Relaxed structures: I4/mmm In(101) on P42/nmc Nb4O5(201)

8 cells of In(101) on 1 of Nb4O5(201), with [010] along [010]; the film is strained by +1.3% and +0.5% in the plane and −1.4% along its normal. The learned potential PET-MAD placed the film on the substrate, for up to three pairs of terminations. DFT then relaxed up to 6 Å on each side of the interface, with the rest of the substrate held and the rest of the film rigid, and the same atoms of each slab alone.

The interface (In40Nb40O50), relaxed in r2SCAN+rVV10:
130
Lattice="6.6448 0 0 0 11.6755 0 0 0 40.32" pbc="T T F"
O 1.606 9.018 7.442
O 5.045 9.019 7.436
O 1.429 3.357 7.745
O 5.224 3.361 7.738
O 0.006 5.986 7.737
Nb 3.33 8.091 7.961
Nb 1.879 5.275 8.248
Nb 4.776 5.273 8.244
Nb 0.006 1.928 8.35
Nb 3.329 2.694 8.445
Nb 0.003 8.097 8.621
Nb 1.324 10.725 8.564
Nb 5.332 10.726 8.568
O 1.911 1.095 8.738
O 4.744 1.099 8.738
O 3.326 9.9 9.081
O 1.922 7.257 9.212
O 4.728 7.253 9.213
O 0.005 2.191 10.238
O 1.437 4.956 10.166
O 5.213 4.957 10.169
O 1.44 11.069 10.617
O 5.212 11.07 10.62
Nb 3.326 4.082 10.668
Nb 2.015 1.336 10.945
Nb 4.637 1.334 10.946
Nb 0.002 9.582 10.909
Nb 1.361 6.843 11.172
Nb 5.29 6.841 11.175
Nb 3.325 10.254 11.231
Nb 0.003 4.108 11.467
O 1.889 8.799 11.54
O 4.755 8.797 11.541
O 3.323 6.018 11.744
O 1.887 3.228 11.918
O 4.765 3.227 11.917
O 1.418 0.972 12.903
O 5.227 0.972 12.903
O 0 9.867 13.103
O 1.418 7.087 13.304
O 5.227 7.087 13.304
Nb 3.322 0.129 13.414
Nb 0 5.612 13.66
Nb 1.964 9.058 13.664
Nb 4.681 9.058 13.664
Nb 1.358 2.866 13.909
Nb 5.287 2.866 13.909
Nb 3.322 6.311 13.913
Nb 0 0.119 14.158
O 1.905 4.836 14.269
O 4.74 4.836 14.269
O 3.322 2.056 14.469
O 1.905 10.951 14.67
O 4.74 10.951 14.67
O 1.434 8.704 15.645
O 5.217 8.704 15.644
O 0.003 5.909 15.852
O 1.426 3.127 16.034
O 5.225 3.127 16.033
Nb 3.325 7.828 16.099
Nb 0.003 1.669 16.38
Nb 1.96 5.084 16.41
Nb 4.69 5.084 16.412
Nb 1.321 10.604 16.634
Nb 5.33 10.604 16.634
Nb 3.326 2.358 16.657
Nb 0.002 7.85 16.904
O 1.896 0.882 17.029
O 4.755 0.882 17.029
O 3.326 9.753 17.309
O 1.915 6.983 17.369
O 4.735 6.983 17.372
O 1.389 4.734 18.403
O 5.269 4.734 18.407
O 0.003 2.127 18.524
O 1.421 10.844 18.785
O 5.234 10.844 18.784
Nb 3.327 3.878 18.9
Nb 1.968 1.185 19.139
Nb 4.693 1.184 19.138
Nb 0.005 9.332 19.145
Nb 3.327 10.005 19.232
Nb 1.383 6.702 19.301
Nb 5.279 6.7 19.303
Nb 0.01 3.867 19.689
O 1.927 8.586 19.709
O 4.729 8.584 19.708
O 3.329 5.895 19.776
O 1.87 2.992 20.131
O 4.789 2.997 20.143
In 3.336 0.133 21.659
In 0.017 0.192 21.681
In 6.644 5.922 21.858
In 3.301 6.009 22.032
In 3.464 3.007 22.29
In 0.034 8.931 22.461
In 3.357 8.975 22.473
In 0.123 3.074 22.701
In 3.379 0.008 24.711
In 0.061 0.047 24.813
In 0.057 5.891 24.856
In 1.822 2.872 25.102
In 4.99 2.865 25.094
In 3.388 5.84 25.086
In 1.695 8.783 25.065
In 5.029 8.791 25.065
In 0.062 1.931 27.585
In 3.384 1.931 27.585
In 1.723 4.85 27.585
In 5.045 4.85 27.585
In 0.062 7.769 27.585
In 3.384 7.769 27.585
In 1.723 10.688 27.585
In 5.045 10.688 27.585
In 1.726 0.928 30.173
In 5.049 0.928 30.173
In 0.065 3.847 30.173
In 3.388 3.847 30.173
In 1.726 6.765 30.173
In 5.049 6.765 30.173
In 0.065 9.684 30.173
In 3.388 9.684 30.173
In 1.731 2.855 32.857
In 5.053 2.855 32.857
In 0.069 5.773 32.857
In 3.392 5.773 32.857
In 1.731 8.692 32.857
In 5.053 8.692 32.857
In 0.069 11.611 32.857
In 3.392 11.611 32.857

The strained slab of I4/mmm In(101) alone (In40), relaxed in r2SCAN+rVV10:
40
Lattice="6.6448 0 0 0 11.6755 0 0 0 24" pbc="T T F"
In 1.856 0.96 6.739
In 5.175 0.951 6.741
In 0.191 3.871 6.745
In 3.519 3.877 6.747
In 1.859 6.785 6.739
In 5.183 6.799 6.748
In 0.192 9.716 6.74
In 3.508 9.705 6.745
In 1.857 2.871 9.415
In 5.178 2.852 9.413
In 0.188 5.782 9.414
In 3.512 5.784 9.414
In 1.846 8.69 9.41
In 5.174 8.714 9.417
In 0.211 11.624 9.413
In 3.516 11.618 9.41
In 0.186 1.874 11.989
In 3.508 1.874 11.989
In 1.847 4.793 11.989
In 5.17 4.793 11.989
In 0.186 7.712 11.989
In 3.508 7.712 11.989
In 1.847 10.63 11.989
In 5.17 10.63 11.989
In 1.851 0.87 14.577
In 5.173 0.87 14.577
In 0.19 3.789 14.577
In 3.512 3.789 14.577
In 1.851 6.708 14.577
In 5.173 6.708 14.577
In 0.19 9.627 14.577
In 3.512 9.627 14.577
In 1.855 2.797 17.261
In 5.177 2.797 17.261
In 0.194 5.716 17.261
In 3.516 5.716 17.261
In 1.855 8.635 17.261
In 5.177 8.635 17.261
In 0.194 11.553 17.261
In 3.516 11.553 17.261
